Relaxed point defects in Ba2NaSm3Ag2O10 (Amm2)

Each is one defect in a periodic cell, named by the atoms that it adds and removes. Nearby atoms may have rearranged, and its site needn't be the most stable one. Unless it was free, the lattice is the bulk crystal's, which may come from another functional.

Na in place of one O atom (Ag8Ba8Na5O39Sm12, charge +1), loosely relaxed in r2SCAN:
72
Lattice="-5.9143 0 9.3751 -5.9143 0 -9.3751 -5.9143 -9.4659 0" pbc="T T T"
O -9.056 -7.26 -6.983
O -8.903 -2.55 -7.027
Ba -6.172 -2.405 -7.048
Sm -8.914 -4.778 -6.198
O -13.271 -9.459 -6.058
Ag -11.666 -9.463 -4.842
O -7.286 -6.122 -4.822
O -10.424 -6.102 -4.744
O -10.387 -3.364 -4.744
O -7.352 -3.396 -4.749
Sm -8.815 -7.736 -4.566
Sm -8.821 -1.631 -4.626
O -4.178 0 -3.584
O -7.456 -0.005 -3.295
Na -8.915 -4.643 -2.964
Ba -11.909 -7.035 -2.399
Ba -5.99 -2.431 -2.4
O -14.817 -7.203 -2.29
O -8.862 -7.16 -2.31
Ba -5.883 -6.981 -2.318
Ba -11.796 -2.485 -2.318
O -8.909 -2.267 -2.288
O -2.952 -2.307 -2.31
Sm -8.866 -0.001 -1.539
Sm -2.956 0 -1.541
O -13.339 -4.783 -1.219
O -4.48 -4.769 -1.215
O -10.395 -4.701 -1.215
O -7.424 -4.689 -1.221
O -13.216 -8.098 -0.06
O -10.416 -8.079 -0.135
O -7.394 -8.074 -0.076
Sm -8.912 -6.349 -0.068
Sm -2.996 -3.119 -0.069
O -7.291 -1.382 -0.074
O -4.494 -1.381 -0.129
O -1.473 -1.399 -0.08
Ag -5.879 -0.001 -0.101
Ag -0.094 0 -0.068
O -16.421 -8.103 -0.031
O -10.499 -1.357 -0.026
Sm -14.834 -6.457 0.072
Ag -11.869 -4.777 0.081
Ag -5.955 -4.688 0.08
Sm -8.917 -3.012 0.067
O -13.347 -4.876 1.401
O -4.478 -4.774 1.393
O -10.393 -4.68 1.393
O -7.433 -4.591 1.4
Na -7.978 -0.031 1.613
Na -2.961 -0.001 1.68
Na -16.034 -9.448 2.004
Ba -6.178 -7.056 2.326
O -8.908 -6.911 2.346
Ba -11.665 -7.167 2.373
Ba -5.742 -2.303 2.371
O -9.048 -2.201 2.391
Sm -8.916 -4.685 3.176
O -4.47 0.001 3.44
O -13.38 -9.458 3.652
O -10.388 -6.102 4.633
O -7.355 -6.067 4.626
O -10.424 -3.361 4.625
O -7.284 -3.341 4.554
Sm -8.824 -7.836 4.748
Ag -11.818 -4.742 4.665
Ag -5.904 -4.723 4.666
Sm -8.813 -1.727 4.807
Ag -5.893 -0.001 4.821
O -4.371 -0.002 6.033
O -7.229 -0.005 6.253
Na -8.915 -4.825 6.412

Na in place of one O atom (Ag8Ba8Na5O39Sm12, charge +3), loosely relaxed in r2SCAN:
72
Lattice="-5.9143 0 9.3751 -5.9143 0 -9.3751 -5.9143 -9.4659 0" pbc="T T T"
O -8.872 -2.49 -7.132
Ba -5.909 -2.234 -7.037
Sm -8.871 -4.55 -6.249
O -10.27 -9.316 -5.955
O -7.379 -0.017 -5.918
O -10.365 -6.129 -5
O -7.376 -6.131 -5.01
O -10.401 -3.327 -4.812
O -7.341 -3.329 -4.812
Ag -11.793 -9.404 -4.645
Sm -8.87 -1.612 -4.614
Sm -8.869 -7.746 -4.367
O -13.28 -9.428 -3.326
O -10.339 -9.39 -3.3
Na -8.871 -4.574 -2.966
O -14.789 -7.195 -2.384
Ba -11.828 -6.962 -2.374
Ba -5.913 -6.964 -2.378
Ba -11.819 -2.438 -2.359
Ba -5.924 -2.438 -2.359
O -8.868 -7.113 -2.283
O -8.87 -2.223 -2.336
O -2.957 -2.192 -2.334
Sm -8.87 -9.453 -1.472
Sm -8.869 -0.014 -1.505
O -13.291 -4.632 -1.287
O -4.448 -4.632 -1.285
O -10.37 -4.662 -1.217
O -7.368 -4.66 -1.216
Sm -14.782 -6.254 -0.378
O -10.465 -8.042 -0.139
O -7.271 -8.037 -0.139
Sm -2.954 -2.995 -0.067
O -4.531 -1.324 -0.093
O -1.383 -1.32 -0.093
Ag -17.688 -9.42 -0.024
Ag -11.88 -9.422 -0.026
Sm -8.872 -6.377 0.005
Sm -8.872 -3.116 -0.024
O -10.389 -1.364 -0.037
O -7.356 -1.36 -0.036
O -16.213 -8.077 0.099
O -13.346 -8.07 0.092
Ag -11.86 -4.772 0.078
Ag -5.879 -4.773 0.079
O -13.383 -5.083 1.345
O -4.358 -5.094 1.347
O -10.373 -4.791 1.377
O -7.366 -4.795 1.377
Na -8.877 -0.592 1.618
Na -2.957 -0.097 1.732
Na -14.778 -7.824 2.067
Ba -11.561 -7.194 2.314
Ba -6.175 -7.197 2.318
O -8.869 -7.016 2.349
Ba -5.926 -2.23 2.339
O -8.868 -2.562 2.395
Sm -8.871 -4.714 3.179
O -13.383 -9.314 3.417
O -4.447 -0.013 3.457
O -10.436 -6.097 4.604
O -7.304 -6.099 4.605
Ag -11.862 -4.732 4.576
Ag -5.879 -4.732 4.578
O -10.441 -3.348 4.648
O -7.301 -3.349 4.647
Ag -11.863 -9.404 4.729
Sm -8.87 -7.787 4.709
Sm -8.87 -1.632 4.73
O -10.377 -9.433 6.05
O -13.317 -9.392 6.072
Na -8.866 -4.538 6.29

Na in place of one O atom (Ag8Ba8Na5O39Sm12, charge +2, atomic moments summing to 0.8 μB), loosely relaxed in r2SCAN:
72
Lattice="-5.9143 0 9.3751 -5.9143 0 -9.3751 -5.9143 -9.4659 0" pbc="T T T"
Ba -6.159 -2.442 -7.063
O -9.089 -7.288 -6.973
O -8.897 -2.54 -7.019
Sm -8.917 -4.782 -6.196
O -13.29 -9.458 -6
Ag -11.731 -9.462 -4.775
O -7.284 -6.109 -4.831
O -7.354 -3.387 -4.755
O -10.431 -6.12 -4.746
O -10.395 -3.381 -4.745
Sm -8.79 -7.725 -4.555
Sm -8.867 -1.658 -4.647
O -4.19 0 -3.616
O -7.408 -0.02 -3.349
Na -8.912 -4.641 -2.962
Ba -11.887 -6.981 -2.372
Ba -5.969 -2.484 -2.375
O -14.786 -7.229 -2.302
O -8.855 -7.16 -2.304
Ba -5.898 -6.974 -2.319
Ba -11.812 -2.491 -2.32
O -2.944 -2.307 -2.305
O -8.879 -2.242 -2.301
Sm -8.894 0.001 -1.519
Sm -2.953 0 -1.533
O -13.338 -4.784 -1.214
O -4.477 -4.78 -1.211
O -10.392 -4.688 -1.211
O -7.424 -4.686 -1.215
O -16.405 -8.114 -0.065
O -13.219 -8.102 -0.064
O -10.417 -8.079 -0.14
O -7.392 -8.078 -0.059
Sm -8.911 -6.35 -0.064
Sm -2.994 -3.117 -0.065
O -7.295 -1.377 -0.078
O -4.495 -1.382 -0.134
O -1.471 -1.394 -0.063
O -10.483 -1.343 -0.063
Ag -5.878 -0.001 -0.108
Ag -0.091 0 -0.075
Sm -14.829 -6.455 0.067
Ag -11.868 -4.775 0.085
Ag -5.954 -4.689 0.085
Sm -8.914 -3.012 0.063
O -13.346 -4.89 1.406
O -4.475 -4.77 1.395
O -10.389 -4.684 1.395
O -7.433 -4.576 1.405
Na -7.959 -0.029 1.622
Na -2.966 0 1.681
Na -16.019 -9.447 1.965
Ba -6.166 -7.018 2.311
Ba -11.674 -7.172 2.368
O -8.901 -6.922 2.355
Ba -5.749 -2.299 2.368
O -9.085 -2.166 2.401
Sm -8.918 -4.684 3.179
O -4.475 0.001 3.438
O -13.377 -9.458 3.664
O -7.283 -3.356 4.543
O -10.395 -6.086 4.633
O -7.357 -6.079 4.621
O -10.43 -3.345 4.622
Sm -8.87 -7.809 4.729
Ag -11.821 -4.728 4.659
Ag -5.908 -4.737 4.66
Sm -8.787 -1.739 4.818
Ag -5.889 0 4.828
O -4.349 -0.002 6.026
O -7.232 -0.004 6.256
Na -8.911 -4.827 6.414

Na in place of one Sm atom (Ag8Ba8Na5O40Sm11, charge -2), relaxed in r2SCAN:
72
Lattice="-5.9143 0 9.3751 -5.9143 0 -9.3751 -5.9143 -9.4659 0" pbc="T T T"
Ba -11.679 -7.176 -7.103
Ba -5.968 -2.258 -7.055
O -8.868 -2.449 -6.995
O -8.87 -6.981 -6.869
Sm -8.872 -4.746 -6.25
O -7.374 -0.01 -5.956
O -10.342 -9.436 -5.937
O -10.419 -3.354 -4.758
O -7.322 -3.354 -4.754
O -10.432 -6.1 -4.739
O -7.313 -6.1 -4.735
Sm -8.87 -1.674 -4.651
Ag -11.823 -9.453 -4.642
Sm -8.873 -7.788 -4.621
O -7.387 -0.047 -3.344
O -4.44 -0.02 -3.326
Na -8.87 -4.773 -2.99
Ba -11.841 -2.459 -2.37
Ba -5.903 -2.457 -2.37
O -2.957 -2.26 -2.389
O -8.874 -7.226 -2.317
Ba -11.969 -6.972 -2.312
O -8.873 -2.249 -2.328
Sm -14.785 -9.395 -1.527
Sm -2.958 -0.023 -1.527
O -10.345 -4.754 -1.257
O -7.398 -4.753 -1.255
O -13.226 -4.586 -1.297
O -4.518 -4.585 -1.299
O -16.328 -8.148 -0.11
O -13.246 -8.149 -0.106
O -10.439 -8.089 -0.097
O -7.306 -8.092 -0.101
O -10.452 -1.424 -0.094
O -7.291 -1.424 -0.098
O -4.463 -1.39 -0.092
O -1.449 -1.392 -0.095
Ag -5.904 -0.026 -0.065
Na -14.786 -6.449 0.037
Sm -8.871 -6.417 0.004
Sm -2.957 -3.171 -0.014
Sm -8.871 -3.061 -0.007
Ag -11.81 -4.703 0.053
Ag -5.931 -4.702 0.053
O -10.331 -4.77 1.351
O -7.407 -4.772 1.354
O -13.222 -4.583 1.431
O -4.517 -4.581 1.428
Na -14.782 -9.375 1.675
Na -2.959 -0.036 1.681
Ba -11.981 -7.174 2.27
O -8.869 -7.006 2.332
O -8.868 -2.474 2.33
Ba -5.862 -2.261 2.319
Sm -8.87 -4.737 3.133
O -13.315 -9.437 3.438
O -4.454 -0.011 3.42
Sm -8.869 -7.817 4.602
O -10.426 -6.11 4.561
O -7.316 -6.109 4.563
Ag -11.825 -4.728 4.634
Ag -5.917 -4.727 4.634
O -10.427 -3.341 4.55
O -7.315 -3.339 4.552
Ag -11.835 -9.453 4.733
Sm -8.872 -1.663 4.666
O -7.39 -0.018 6.048
O -4.442 -0.046 6.031
Na -8.875 -4.803 6.445
O -8.872 -7.257 6.866
Ba -11.687 -6.971 7.065
Ag -5.925 -0.027 9.309

Ag in place of one O atom (Ag9Ba8Na4O39Sm12, charge +1), relaxed in r2SCAN:
72
Lattice="-5.9143 0 9.3751 -5.9143 0 -9.3751 -5.9143 -9.4659 0" pbc="T T T"
Ba -6.156 -2.414 -7.064
O -9.137 -7.34 -7
O -8.907 -2.562 -7.035
Sm -8.919 -4.749 -6.198
O -13.358 -9.459 -5.968
O -7.3 -6.123 -4.874
Ag -11.737 -9.464 -4.767
O -10.4 -3.35 -4.757
O -7.351 -3.397 -4.767
O -10.409 -6.082 -4.718
Sm -8.828 -1.628 -4.623
Sm -8.817 -7.74 -4.55
O -4.2 -0.001 -3.545
O -7.427 -0.002 -3.252
Na -8.921 -4.652 -2.97
Ba -11.916 -7.021 -2.395
Ba -5.995 -2.444 -2.398
O -14.785 -7.182 -2.307
O -8.822 -7.164 -2.299
Ba -5.899 -6.983 -2.331
Ba -11.814 -2.481 -2.332
O -8.876 -2.287 -2.308
O -2.91 -2.304 -2.301
Sm -8.881 0 -1.534
Sm -2.928 -0.001 -1.523
O -13.338 -4.773 -1.222
O -4.481 -4.771 -1.21
O -10.396 -4.695 -1.212
O -7.425 -4.699 -1.222
O -16.418 -8.077 -0.192
O -10.5 -1.384 -0.193
O -13.197 -8.087 -0.084
O -10.402 -8.079 -0.141
Sm -8.905 -6.351 -0.067
Sm -2.984 -3.118 -0.067
O -7.273 -1.395 -0.099
O -4.478 -1.382 -0.135
Ag -5.865 -0.003 -0.126
Ag -5.967 -9.465 -0.024
O -7.375 -8.076 -0.016
Sm -14.84 -6.464 0.035
Sm -8.927 -3.006 0.027
O -1.456 -1.393 -0.021
Ag -11.873 -4.783 0.085
Ag -5.96 -4.681 0.084
O -13.358 -4.939 1.401
O -4.485 -4.788 1.399
O -10.399 -4.663 1.399
O -7.447 -4.527 1.4
Na -7.95 -0.032 1.543
Na -2.939 -0.001 1.682
Ba -6.164 -7.048 2.311
O -8.912 -6.899 2.339
Ba -11.664 -7.186 2.358
Ba -5.733 -2.284 2.358
O -9.138 -2.106 2.375
Ag -16.039 -9.451 2.498
Sm -8.922 -4.716 3.176
O -4.476 -0.002 3.42
O -13.367 -9.458 3.63
O -7.299 -3.339 4.496
O -10.402 -6.116 4.619
O -7.355 -6.066 4.608
Ag -11.823 -4.749 4.647
Ag -5.909 -4.716 4.647
O -10.407 -3.382 4.652
Sm -8.832 -7.837 4.751
Sm -8.814 -1.723 4.819
Ag -5.889 0.001 4.805
O -4.352 0 6.013
O -7.238 0 6.231
Na -8.92 -4.813 6.406

Ag in place of one O atom (Ag9Ba8Na4O39Sm12, charge +3), loosely relaxed in r2SCAN:
72
Lattice="-5.9143 0 9.3751 -5.9143 0 -9.3751 -5.9143 -9.4659 0" pbc="T T T"
Ba -5.867 -2.236 -7.048
Sm -8.87 -4.582 -6.245
O -10.265 -9.369 -5.96
O -7.404 -0.021 -5.914
O -10.389 -6.187 -5.019
O -7.38 -6.11 -4.963
O -10.385 -3.382 -4.788
O -7.331 -3.32 -4.828
Ag -11.799 -9.418 -4.651
Sm -8.867 -1.631 -4.621
Sm -8.84 -7.775 -4.383
O -13.274 -9.443 -3.326
O -10.332 -9.417 -3.317
Na -8.853 -4.581 -2.974
O -14.778 -7.205 -2.39
Ba -11.814 -6.981 -2.403
Ba -5.924 -6.962 -2.362
Ba -11.807 -2.453 -2.365
Ba -5.906 -2.449 -2.351
O -8.878 -7.124 -2.291
O -8.862 -2.236 -2.332
O -2.945 -2.208 -2.33
Sm -8.862 -0.025 -1.506
Sm -2.957 -0.001 -1.473
O -13.268 -4.651 -1.322
O -4.434 -4.631 -1.262
O -10.351 -4.685 -1.229
O -7.356 -4.671 -1.217
Sm -14.742 -6.26 -0.387
O -10.483 -8.044 -0.153
O -7.316 -8.067 -0.132
Sm -2.933 -3.014 -0.053
O -7.323 -1.395 -0.05
O -1.364 -1.35 -0.081
O -4.509 -1.327 -0.081
Ag -11.869 -9.439 -0.034
O -16.274 -8.029 0.004
Sm -8.914 -6.378 -0.018
Sm -8.862 -3.118 -0.021
O -10.362 -1.334 -0.029
O -13.343 -8.092 0.07
Ag -11.848 -4.755 0.053
Ag -5.876 -4.799 0.089
O -13.377 -4.967 1.315
O -4.357 -5.147 1.361
O -10.385 -4.764 1.368
O -7.39 -4.829 1.367
Na -8.67 -0.584 1.641
Na -3.003 -0.12 1.73
Ag -15.291 -7.685 2.086
Ba -11.655 -7.207 2.315
Ba -6.371 -7.203 2.319
O -8.951 -7.02 2.345
O -3.02 -2.507 2.26
O -8.865 -2.569 2.389
Ba -5.88 -2.263 2.351
Sm -8.903 -4.715 3.176
O -13.369 -9.367 3.471
O -4.463 -0.038 3.46
O -10.46 -6.109 4.617
O -7.346 -6.101 4.594
Ag -5.886 -4.766 4.572
Ag -11.862 -4.727 4.591
O -10.429 -3.357 4.647
O -7.286 -3.362 4.646
Sm -8.915 -7.8 4.727
Sm -8.853 -1.653 4.738
Ag -11.85 -9.429 4.759
O -13.294 -9.395 6.109
O -10.351 -9.445 6.057
Na -8.861 -4.553 6.29
Ag -11.787 -9.426 9.34

Ag in place of one O atom (Ag9Ba8Na4O39Sm12, charge +2, atomic moments summing to 0.9 μB), loosely relaxed in r2SCAN:
72
Lattice="-5.9143 0 9.3751 -5.9143 0 -9.3751 -5.9143 -9.4659 0" pbc="T T T"
Ba -6.15 -2.435 -7.077
O -9.28 -7.429 -6.96
O -8.908 -2.555 -7.022
Sm -8.926 -4.737 -6.194
O -13.344 -9.461 -5.939
O -7.306 -6.124 -4.906
Ag -11.746 -9.464 -4.751
O -7.352 -3.4 -4.773
O -10.407 -3.348 -4.757
O -10.409 -6.075 -4.697
Sm -8.847 -1.646 -4.638
Sm -8.803 -7.733 -4.517
O -4.216 0 -3.541
O -7.354 -0.007 -3.29
Na -8.922 -4.652 -2.972
Ba -11.894 -6.987 -2.385
Ba -5.976 -2.479 -2.388
O -14.756 -7.193 -2.317
O -8.812 -7.16 -2.287
Ba -5.909 -6.98 -2.329
Ba -11.823 -2.486 -2.331
O -8.843 -2.279 -2.319
O -2.9 -2.308 -2.289
Sm -8.884 -0.001 -1.538
Sm -2.918 -0.001 -1.502
O -13.34 -4.776 -1.22
O -4.483 -4.784 -1.203
O -10.398 -4.685 -1.205
O -7.427 -4.695 -1.221
O -16.401 -8.091 -0.237
O -10.486 -1.374 -0.243
O -13.198 -8.084 -0.081
O -10.399 -8.081 -0.144
Sm -8.899 -6.351 -0.063
Sm -2.981 -3.117 -0.062
O -7.278 -1.392 -0.09
O -4.478 -1.383 -0.139
Ag -5.865 -0.002 -0.136
O -7.368 -8.078 -0.001
Sm -14.844 -6.459 -0.009
Sm -8.931 -3.009 -0.018
O -1.451 -1.391 -0.005
Ag -0.043 -0.001 -0.033
Ag -11.879 -4.788 0.092
Ag -5.967 -4.676 0.091
O -13.375 -4.975 1.4
O -4.489 -4.787 1.405
O -10.401 -4.664 1.405
O -7.464 -4.49 1.398
Na -7.91 -0.02 1.545
Na -2.928 0 1.686
Ba -11.647 -7.192 2.35
Ba -6.16 -7.025 2.298
O -8.911 -6.909 2.351
Ba -5.723 -2.277 2.35
O -9.282 -2.005 2.415
Ag -15.978 -9.449 2.514
Sm -8.927 -4.732 3.181
O -4.472 0.001 3.416
O -13.366 -9.458 3.64
O -7.306 -3.339 4.463
O -10.408 -6.119 4.62
O -7.355 -6.065 4.603
Ag -11.827 -4.752 4.639
Ag -5.914 -4.713 4.639
Sm -8.849 -7.822 4.738
O -10.406 -3.39 4.67
Ag -5.881 0.001 4.806
Sm -8.802 -1.729 4.853
O -4.324 -0.002 5.999
O -7.243 -0.002 6.228
Na -8.922 -4.816 6.405

Ag in place of one Ba atom (Ag9Ba7Na4O40Sm12, charge +1), loosely relaxed in r2SCAN:
72
Lattice="-5.9143 0 9.3751 -5.9143 0 -9.3751 -5.9143 -9.4659 0" pbc="T T T"
Ag -11.794 -9.399 -9.344
O -8.852 -2.473 -6.996
Ba -5.917 -2.237 -7.032
Sm -8.869 -4.749 -6.212
O -7.396 -0.106 -5.933
O -4.37 -0.116 -5.883
O -7.257 -6.176 -4.81
O -10.481 -3.329 -4.809
Ag -11.808 -9.425 -4.652
Sm -8.877 -7.823 -4.724
O -7.335 -3.419 -4.746
Sm -8.857 -1.683 -4.687
O -10.247 -6.024 -4.609
O -13.299 -9.452 -3.352
O -10.355 -9.295 -3.311
Na -8.847 -4.722 -3.012
O -14.69 -7.151 -2.437
Ba -11.849 -6.978 -2.381
Ba -5.864 -6.982 -2.375
Ba -11.83 -2.48 -2.376
Ba -5.936 -2.497 -2.361
O -8.651 -7.256 -2.254
O -8.861 -2.265 -2.345
O -3.029 -2.253 -2.339
Sm -14.754 -9.465 -1.549
Sm -2.968 -0.037 -1.549
O -10.356 -4.733 -1.268
O -4.437 -4.819 -1.215
O -13.311 -4.683 -1.239
O -7.361 -4.746 -1.248
O -16.252 -8.107 -0.241
O -10.399 -8.069 -0.151
Ag -11.819 -9.443 -0.081
O -13.22 -8.056 -0.131
Sm -8.879 -6.335 -0.123
O -10.457 -1.367 -0.135
O -7.32 -1.354 -0.112
O -4.502 -1.364 -0.058
Sm -14.811 -6.385 0.038
Sm -2.953 -3.066 0.032
Sm -8.869 -3.043 0.001
O -1.444 -1.271 -0.047
Ag -5.908 -4.775 0.096
Ag -11.828 -4.73 0.052
O -7.196 -7.934 0.254
O -10.343 -4.794 1.346
O -7.44 -4.594 1.331
O -13.298 -4.706 1.362
O -4.392 -4.603 1.357
Na -14.848 -9.41 1.7
Na -2.968 -0.144 1.689
Ag -6.82 -7.262 2.264
Ba -11.878 -7.227 2.302
O -14.683 -6.993 2.339
O -8.884 -7.008 2.285
O -8.914 -2.465 2.336
Ba -5.923 -2.266 2.3
Sm -8.88 -4.679 3.126
O -10.335 -9.431 3.439
O -7.374 -0.017 3.428
O -7.137 -6.323 4.226
O -10.348 -6.105 4.549
Ag -5.862 -4.811 4.508
Ag -11.803 -4.764 4.606
O -7.371 -3.504 4.577
O -10.426 -3.355 4.595
Sm -8.869 -7.847 4.743
Sm -8.857 -1.675 4.676
Ag -5.901 -0.009 4.735
O -10.325 -9.448 6.037
O -7.384 -0.114 6.035
Na -8.916 -4.649 6.414

Ba in place of one O atom (Ag8Ba9Na4O39Sm12, charge +2), loosely relaxed in r2SCAN:
72
Lattice="-5.9143 0 9.3751 -5.9143 0 -9.3751 -5.9143 -9.4659 0" pbc="T T T"
O -8.938 -7.124 -7.065
Ba -6.285 -2.456 -7.053
O -8.937 -2.537 -6.993
O -7.044 0 -6.296
Sm -8.927 -4.827 -6.208
O -10.463 -6.144 -4.77
O -7.303 -6.119 -4.798
Ag -5.933 -4.721 -4.696
O -10.41 -3.408 -4.734
O -7.398 -3.405 -4.737
Ag -5.754 0 -4.736
Sm -8.892 -1.669 -4.619
Sm -8.844 -7.701 -4.392
O -7.6 0 -3.443
O -4.233 0 -3.403
Na -8.915 -4.611 -2.976
Ba -11.938 -7.009 -2.4
Ba -6.024 -2.457 -2.4
O -14.84 -7.203 -2.336
O -8.839 -7.126 -2.263
Ba -5.894 -6.966 -2.329
Ba -11.808 -2.501 -2.329
O -8.926 -2.263 -2.335
O -2.924 -2.34 -2.263
Sm -8.893 0 -1.579
Sm -2.963 0 -1.457
O -13.339 -4.807 -1.255
O -7.425 -4.659 -1.255
O -4.481 -4.76 -1.238
O -10.396 -4.706 -1.238
Ag -5.867 0 -0.213
O -16.433 -8.092 -0.133
O -13.226 -8.111 -0.123
O -10.42 -8.067 -0.132
Sm -8.922 -6.331 -0.064
Sm -3.007 -3.134 -0.064
O -10.519 -1.374 -0.133
O -7.311 -1.356 -0.124
O -4.505 -1.398 -0.132
Ag -0.128 0 -0.136
O -7.413 -8.064 -0.048
Sm -14.826 -6.429 0.022
Sm -8.912 -3.037 0.023
O -1.498 -1.402 -0.048
Ag -11.876 -4.763 0.051
Ag -5.962 -4.703 0.05
O -13.374 -4.784 1.35
O -7.46 -4.682 1.35
O -10.403 -4.728 1.37
O -4.489 -4.737 1.369
Na -7.361 -0.002 1.737
Na -2.957 0 1.73
Ba -9.94 0 2.129
Ba -6.285 -7.01 2.323
O -8.937 -2.341 2.31
Ba -11.628 -7.059 2.362
O -8.938 -6.929 2.382
Ba -5.714 -2.407 2.362
Sm -8.927 -4.639 3.167
O -4.686 0 3.323
O -7.729 0 3.791
O -10.41 -6.058 4.641
O -7.398 -6.061 4.637
O -10.462 -3.322 4.605
O -7.303 -3.347 4.577
Ag -5.933 -4.745 4.679
Sm -8.892 -7.797 4.756
Ag -6.013 0 4.805
Sm -8.844 -1.765 4.983
O -4.425 0 5.931
O -7.235 0 6.338
Na -8.915 -4.855 6.399

Ba in place of one O atom (Ag8Ba9Na4O39Sm12, charge +4), loosely relaxed in r2SCAN:
72
Lattice="-5.9143 0 9.3751 -5.9143 0 -9.3751 -5.9143 -9.4659 0" pbc="T T T"
Ba -5.884 -2.242 -7.033
Sm -8.871 -4.486 -6.227
O -10.316 -9.423 -5.969
O -7.402 -0.033 -5.895
O -10.356 -6.165 -5.048
O -7.401 -6.142 -5.04
O -10.401 -3.344 -4.789
O -7.342 -3.326 -4.797
Ag -11.808 -9.432 -4.631
Sm -8.874 -1.606 -4.603
Sm -8.862 -7.723 -4.202
O -13.281 -9.421 -3.309
O -10.34 -9.387 -3.29
Na -8.871 -4.535 -2.965
Ba -11.844 -6.982 -2.383
Ba -5.904 -6.975 -2.367
Ba -11.821 -2.449 -2.362
Ba -5.924 -2.45 -2.355
O -8.881 -2.231 -2.325
O -2.96 -2.192 -2.323
O -8.873 -7.084 -2.217
Sm -8.875 -0.029 -1.515
Sm -2.963 -0.023 -1.433
O -13.27 -4.602 -1.331
O -4.468 -4.595 -1.306
O -10.366 -4.678 -1.212
O -7.374 -4.672 -1.209
Sm -14.778 -6.172 -0.554
O -10.469 -8.058 -0.14
O -7.31 -8.075 -0.129
O -16.271 -8.033 -0.053
O -1.373 -1.351 -0.065
O -4.531 -1.336 -0.064
Ag -11.88 -9.437 -0.041
O -13.344 -8.069 -0.003
Sm -8.887 -6.373 0.001
Sm -8.874 -3.14 -0.047
Sm -2.952 -3.002 -0.041
O -7.352 -1.379 -0.042
O -10.365 -1.343 -0.012
Ag -11.867 -4.776 0.068
Ag -5.882 -4.787 0.082
O -13.422 -5.069 1.306
O -4.338 -5.115 1.328
O -7.373 -4.853 1.376
O -10.39 -4.827 1.378
Na -8.798 -0.739 1.6
Na -2.977 -0.138 1.74
Ba -14.866 -7.611 2.123
Ba -11.482 -7.215 2.31
Ba -6.332 -7.227 2.312
O -2.983 -2.469 2.264
Ba -5.913 -2.253 2.349
O -8.895 -7.054 2.353
O -8.87 -2.626 2.403
Sm -8.881 -4.721 3.19
O -13.376 -9.386 3.431
O -4.462 -0.036 3.469
O -10.458 -6.118 4.597
O -7.309 -6.118 4.587
Ag -5.877 -4.759 4.569
Ag -11.875 -4.747 4.574
Ag -11.866 -9.425 4.749
Sm -8.888 -7.807 4.711
O -10.442 -3.374 4.66
O -7.3 -3.374 4.661
Sm -8.874 -1.643 4.752
O -13.315 -9.388 6.106
O -10.378 -9.422 6.056
Na -8.874 -4.482 6.251
O -8.867 -7.18 6.923
Ag -11.787 -9.432 9.332

Ba in place of one O atom (Ag8Ba9Na4O39Sm12, charge +3, atomic moments summing to 0.9 μB), loosely relaxed in r2SCAN:
72
Lattice="-5.9143 0 9.3751 -5.9143 0 -9.3751 -5.9143 -9.4659 0" pbc="T T T"
Ba -6.306 -2.458 -7.077
O -8.948 -2.536 -7.009
Sm -8.926 -4.824 -6.213
O -7.423 0 -5.976
O -10.462 -6.189 -4.805
O -7.281 -6.08 -4.797
O -7.389 -3.374 -4.755
Ag -11.834 -4.783 -4.709
Ag -5.92 -4.683 -4.709
O -10.399 -3.442 -4.737
Sm -8.917 -1.671 -4.669
Ag -5.884 -0.001 -4.696
Sm -8.793 -7.671 -4.403
O -4.216 0 -3.574
O -7.484 -0.001 -3.352
Na -8.912 -4.593 -2.98
Ba -11.946 -6.975 -2.375
Ba -6.032 -2.49 -2.375
O -14.828 -7.236 -2.336
O -8.824 -7.14 -2.268
Ba -5.877 -6.956 -2.336
Ba -11.792 -2.511 -2.336
O -2.91 -2.326 -2.268
O -8.915 -2.229 -2.335
Sm -8.92 0.001 -1.54
Sm -2.958 0 -1.482
O -13.34 -4.813 -1.249
O -4.476 -4.759 -1.241
O -10.391 -4.707 -1.241
O -7.426 -4.653 -1.248
O -10.421 -8.071 -0.17
O -4.506 -1.395 -0.169
Ag -5.871 0 -0.229
O -16.422 -8.103 -0.107
O -13.228 -8.115 -0.099
Sm -8.93 -6.334 -0.081
Sm -3.014 -3.132 -0.081
O -10.508 -1.362 -0.106
O -7.313 -1.352 -0.1
Ag -0.124 0 -0.122
O -7.419 -8.081 -0.027
Sm -14.816 -6.43 0.032
Ag -11.87 -4.747 0.049
Ag -5.956 -4.72 0.049
Sm -8.902 -3.036 0.032
O -1.504 -1.384 -0.027
O -13.36 -4.759 1.356
O -4.488 -4.788 1.37
O -10.402 -4.678 1.371
O -7.446 -4.708 1.356
Na -3.052 0 1.692
Na -7.279 -0.001 1.768
Ba -15.793 -9.464 2.145
O -14.802 -7.14 2.319
Ba -6.304 -7.011 2.299
O -8.888 -2.325 2.318
Ba -11.652 -7.027 2.354
O -8.948 -6.93 2.366
Ba -5.737 -2.44 2.354
Sm -8.927 -4.641 3.162
O -4.735 0 3.284
O -7.715 0 3.807
O -7.39 -6.093 4.62
O -10.399 -6.024 4.638
O -7.281 -3.386 4.578
O -10.463 -3.276 4.57
Sm -8.918 -7.795 4.706
Ag -5.998 0 4.805
Sm -8.793 -1.795 4.972
O -4.378 0 5.902
Na -8.912 -4.873 6.395
O -7.203 0 6.353
